Relaxed structures from a DFT study of O on N's site next to interstitial O in Si3N4 (P63/m)

They can include metastable forms, forms that only their symmetry keeps from distorting, and reference structures, such as a clean host or a free molecule. Many lattices were held, and may come from another functional. Learned potentials proposed many of the starting structures, and made any amorphous part.

A supercell with the defect (47 N, 2 O and 36 Si atoms, net moment 1 μB), relaxed in r2SCAN:
85
Lattice="3.8027 -6.5865 -5.8122 3.8027 6.5865 -5.8122 7.6055 0 5.8122" pbc="T T T"
N 6.547 2.198 -9.462
N 6.241 -1.955 -9.446
N 9.997 -0.21 -9.423
Si 5.392 -1.524 -7.991
Si 10.049 -1.198 -7.997
N 8.925 1.975 -7.994
Si 7.365 2.73 -8.04
Si 7.809 -2.676 -6.536
N 6.187 -2.05 -6.54
N 10.057 -0.258 -6.537
O 7.525 0.218 -6.545
Si 8.936 1.034 -6.539
Si 5.184 1.128 -6.541
N 6.557 2.251 -6.538
N 5.187 -4.622 -5.059
Si 3.602 -3.92 -5.089
N 3.797 -2.202 -5.079
N 8.633 -2.203 -5.081
N 11.431 -2.216 -5.082
Si 5.39 -1.53 -5.09
Si 13.01 -1.512 -5.087
Si 10.049 -1.199 -5.077
N 5.168 0.197 -5.079
N 12.802 0.215 -5.097
N 8.922 1.97 -5.081
N 4.83 4.405 -5.085
N 7.602 4.424 -5.075
Si 6.213 5.455 -5.079
Si 7.366 2.731 -5.037
N 10.003 -0.215 -3.651
Si 9.807 1.511 -3.674
N 11.39 2.203 -3.672
Si 6.012 -5.068 -3.588
N 7.604 -4.393 -3.594
N 10.398 -4.423 -3.632
Si 7.814 -2.678 -3.629
N 6.229 -1.974 -3.634
N 2.385 -0.201 -3.635
Si 5.168 1.148 -3.63
Si 12.763 1.157 -3.641
N 3.797 2.196 -3.636
N 6.554 2.194 -3.615
Si 4.016 3.909 -3.629
N 10.037 4.626 -3.629
Si 11.213 -3.916 -2.184
N 3.799 -2.164 -2.182
N 8.622 -2.166 -2.183
N 11.404 -2.199 -2.19
Si 5.407 -1.521 -2.176
Si 10.03 -1.153 -2.187
Si 2.41 -1.134 -2.179
N 5.219 0.203 -2.174
N 12.767 0.203 -2.193
N 8.987 1.951 -2.197
Si 7.404 2.653 -2.172
N 4.83 4.388 -2.178
N 7.627 4.368 -2.18
Si 9.205 5.073 -2.176
Si 9.01 -5.418 -0.729
N 10.437 -4.441 -0.732
O 7.785 -4.319 -0.727
Si 7.834 -2.671 -0.727
N 6.242 -1.99 -0.725
N 2.379 -0.194 -0.722
N 10.003 -0.21 -0.732
Si 5.188 1.154 -0.723
Si 2.212 1.535 -0.714
Si 9.826 1.513 -0.741
N 3.809 2.191 -0.718
N 6.598 2.163 -0.722
N 11.418 2.194 -0.738
Si 11.624 3.908 -0.727
N 10.046 4.626 -0.726
N 8.62 -2.162 0.727
Si 5.407 -1.517 0.725
Si 10.03 -1.153 0.725
N 5.216 0.206 0.729
N 8.992 1.963 0.716
Si 7.408 2.656 0.727
Si 7.815 -2.672 2.174
Si 5.183 1.156 2.184
Si 9.817 1.521 2.175
N 8.631 -2.182 3.631
N 5.198 0.213 3.641
N 8.993 1.973 3.629

A supercell with the defect (47 N, 2 O and 36 Si atoms, net moment 1 μB), relaxed in HSE06:
85
Lattice="3.8027 -6.5865 -5.8122 3.8027 6.5865 -5.8122 7.6055 0 5.8122" pbc="T T T"
N 6.546 2.197 -9.464
N 6.24 -1.957 -9.447
N 9.997 -0.209 -9.425
Si 5.392 -1.526 -7.992
Si 10.048 -1.197 -7.997
N 8.924 1.976 -7.996
Si 7.364 2.729 -8.041
O 7.516 0.232 -6.551
Si 7.81 -2.678 -6.535
N 6.189 -2.048 -6.541
N 10.046 -0.258 -6.538
Si 8.934 1.042 -6.54
Si 5.185 1.125 -6.54
N 6.564 2.24 -6.539
N 5.187 -4.621 -5.058
Si 3.601 -3.919 -5.089
N 3.797 -2.203 -5.08
N 8.632 -2.202 -5.079
N 11.43 -2.216 -5.084
Si 5.39 -1.532 -5.09
Si 13.01 -1.514 -5.088
Si 10.048 -1.198 -5.077
N 5.169 0.196 -5.077
N 12.803 0.214 -5.097
N 8.919 1.968 -5.078
N 4.831 4.405 -5.084
N 7.603 4.424 -5.076
Si 6.214 5.455 -5.08
Si 7.364 2.73 -5.037
N 10.004 -0.214 -3.651
Si 9.807 1.512 -3.672
N 11.39 2.203 -3.671
Si 6.012 -5.067 -3.589
N 7.604 -4.393 -3.593
N 10.398 -4.422 -3.633
Si 7.815 -2.679 -3.628
N 6.229 -1.976 -3.634
N 2.386 -0.201 -3.635
Si 5.166 1.148 -3.628
Si 12.761 1.156 -3.64
N 3.797 2.196 -3.635
N 6.552 2.194 -3.615
Si 4.016 3.908 -3.629
N 10.037 4.625 -3.63
Si 11.212 -3.915 -2.185
N 3.799 -2.164 -2.182
N 8.624 -2.166 -2.182
N 11.405 -2.199 -2.191
Si 5.407 -1.523 -2.176
Si 10.032 -1.152 -2.188
Si 2.412 -1.133 -2.179
N 5.218 0.202 -2.173
N 12.767 0.201 -2.193
N 8.986 1.952 -2.195
Si 7.403 2.654 -2.173
N 4.829 4.388 -2.177
N 7.626 4.369 -2.18
Si 9.205 5.071 -2.177
Si 9.013 -5.418 -0.728
N 10.439 -4.44 -0.732
O 7.79 -4.318 -0.728
Si 7.837 -2.671 -0.726
N 6.244 -1.989 -0.726
N 2.379 -0.193 -0.723
N 10.004 -0.209 -0.732
Si 5.188 1.153 -0.722
Si 2.212 1.535 -0.714
Si 9.827 1.514 -0.74
N 3.81 2.19 -0.717
N 6.596 2.164 -0.722
N 11.42 2.192 -0.737
Si 11.625 3.907 -0.726
N 10.046 4.623 -0.727
N 8.622 -2.162 0.729
Si 5.407 -1.518 0.724
Si 10.031 -1.153 0.725
N 5.216 0.206 0.731
N 8.991 1.963 0.717
Si 7.407 2.657 0.727
Si 7.817 -2.673 2.176
Si 5.183 1.155 2.185
Si 9.817 1.521 2.176
N 8.632 -2.182 3.632
N 5.201 0.212 3.642
N 8.993 1.973 3.63

A supercell with the defect (47 N, 2 O and 36 Si atoms, net moment 1 μB), relaxed in PBEsol:
85
Lattice="3.8027 -6.5865 -5.8122 3.8027 6.5865 -5.8122 7.6055 0 5.8122" pbc="T T T"
N 6.53 2.197 -9.464
N 6.254 -1.964 -9.447
N 10.002 -0.193 -9.423
Si 5.398 -1.538 -7.994
Si 10.061 -1.18 -7.996
Si 7.353 2.738 -8.046
Si 7.827 -2.67 -6.536
N 6.196 -2.059 -6.54
N 10.061 -0.236 -6.536
O 7.473 0.231 -6.545
Si 8.899 1.031 -6.539
Si 5.197 1.107 -6.541
N 6.544 2.269 -6.538
N 5.177 -4.609 -5.058
Si 3.583 -3.918 -5.091
N 3.797 -2.203 -5.079
N 8.649 -2.198 -5.08
N 11.433 -2.214 -5.083
Si 5.396 -1.544 -5.086
Si 13.019 -1.527 -5.088
Si 10.06 -1.182 -5.077
N 5.16 0.183 -5.074
N 12.796 0.201 -5.098
N 8.913 1.982 -5.083
N 4.851 4.405 -5.085
N 7.607 4.431 -5.072
Si 6.225 5.473 -5.079
Si 7.354 2.739 -5.031
Si 9.8 1.526 -3.676
N 11.389 2.202 -3.673
Si 6.005 -5.05 -3.586
N 7.604 -4.392 -3.595
N 10.386 -4.426 -3.634
Si 7.832 -2.68 -3.629
N 6.239 -1.985 -3.633
N 2.385 -0.187 -3.636
N 10.006 -0.201 -3.649
Si 5.158 1.138 -3.628
Si 12.751 1.143 -3.641
N 3.798 2.198 -3.635
N 6.539 2.196 -3.612
Si 4.035 3.908 -3.63
N 10.051 4.619 -3.629
N 5.113 -4.598 -2.179
Si 11.194 -3.914 -2.184
N 3.802 -2.157 -2.184
N 8.638 -2.17 -2.181
N 11.405 -2.199 -2.19
Si 5.416 -1.532 -2.175
Si 2.421 -1.117 -2.179
Si 10.039 -1.14 -2.186
N 5.216 0.194 -2.173
N 12.759 0.187 -2.196
N 8.982 1.966 -2.197
Si 7.391 2.657 -2.171
N 4.847 4.394 -2.178
N 7.63 4.371 -2.178
Si 9.215 5.058 -2.175
Si 8.989 -5.43 -0.729
N 10.416 -4.444 -0.733
O 7.754 -4.333 -0.727
Si 7.846 -2.681 -0.727
N 6.254 -1.995 -0.724
N 2.383 -0.176 -0.723
N 10.004 -0.197 -0.731
Si 5.179 1.146 -0.723
Si 9.829 1.529 -0.742
Si 2.207 1.556 -0.714
N 3.811 2.197 -0.718
N 6.586 2.162 -0.721
N 11.431 2.186 -0.738
Si 11.645 3.899 -0.727
N 10.061 4.613 -0.726
N 8.636 -2.167 0.725
Si 5.418 -1.528 0.725
Si 10.038 -1.141 0.724
N 5.211 0.196 0.728
N 8.988 1.979 0.713
Si 7.395 2.66 0.727
Si 7.835 -2.676 2.174
Si 5.174 1.144 2.183
Si 9.811 1.538 2.174
N 8.651 -2.183 3.631
N 5.192 0.199 3.639
N 8.983 1.987 3.63

A supercell with the defect (47 N, 2 O and 36 Si atoms, net moment 1 μB), relaxed in RPBE:
85
Lattice="3.8027 -6.5865 -5.8122 3.8027 6.5865 -5.8122 7.6055 0 5.8122" pbc="T T T"
N 6.537 2.192 -9.461
N 6.254 -1.958 -9.445
N 9.997 -0.195 -9.422
Si 5.395 -1.537 -7.992
Si 10.06 -1.182 -7.995
Si 7.357 2.737 -8.043
Si 7.824 -2.673 -6.536
N 6.19 -2.067 -6.54
N 10.078 -0.233 -6.537
O 7.501 0.21 -6.546
Si 8.915 1.035 -6.539
Si 5.188 1.114 -6.541
N 6.543 2.266 -6.538
N 5.175 -4.615 -5.058
Si 3.585 -3.921 -5.09
N 3.794 -2.204 -5.079
N 8.648 -2.197 -5.082
N 11.434 -2.216 -5.082
Si 5.393 -1.542 -5.088
Si 13.02 -1.523 -5.087
Si 10.06 -1.184 -5.078
N 5.16 0.185 -5.077
N 12.8 0.204 -5.096
N 8.921 1.988 -5.085
N 4.844 4.41 -5.084
N 7.605 4.431 -5.073
Si 6.221 5.471 -5.078
Si 7.358 2.737 -5.034
N 10 -0.203 -3.651
Si 9.801 1.524 -3.675
N 11.39 2.203 -3.671
Si 6.005 -5.052 -3.587
N 7.604 -4.392 -3.597
Si 7.829 -2.678 -3.631
N 6.239 -1.979 -3.635
N 2.38 -0.189 -3.636
Si 5.16 1.139 -3.63
Si 12.755 1.145 -3.639
N 3.797 2.198 -3.635
N 6.544 2.19 -3.615
Si 4.032 3.91 -3.628
N 10.051 4.624 -3.629
N 5.122 -4.593 -2.177
Si 11.195 -3.917 -2.184
N 3.801 -2.157 -2.184
N 8.632 -2.166 -2.182
N 11.401 -2.2 -2.191
Si 5.416 -1.53 -2.176
Si 2.417 -1.119 -2.178
Si 10.034 -1.141 -2.187
N 5.221 0.195 -2.175
N 12.759 0.189 -2.193
N 8.981 1.96 -2.198
Si 7.393 2.654 -2.172
N 4.845 4.394 -2.176
N 7.63 4.369 -2.18
Si 9.215 5.062 -2.176
Si 8.991 -5.429 -0.729
N 10.42 -4.448 -0.732
O 7.751 -4.334 -0.728
Si 7.842 -2.679 -0.728
N 6.253 -1.992 -0.725
N 2.377 -0.179 -0.722
N 9.999 -0.199 -0.732
Si 5.182 1.145 -0.723
Si 9.824 1.526 -0.741
Si 2.206 1.552 -0.714
N 3.811 2.194 -0.718
N 6.59 2.158 -0.722
N 11.425 2.191 -0.737
Si 11.641 3.905 -0.726
N 10.06 4.622 -0.726
N 8.63 -2.163 0.725
Si 5.417 -1.526 0.724
Si 10.034 -1.143 0.724
N 5.216 0.198 0.728
N 8.986 1.973 0.714
Si 7.396 2.657 0.727
Si 7.831 -2.674 2.175
Si 5.176 1.145 2.183
Si 9.81 1.534 2.175
N 6.587 2.157 2.178
N 8.645 -2.179 3.631
N 5.195 0.202 3.639
N 8.982 1.981 3.63
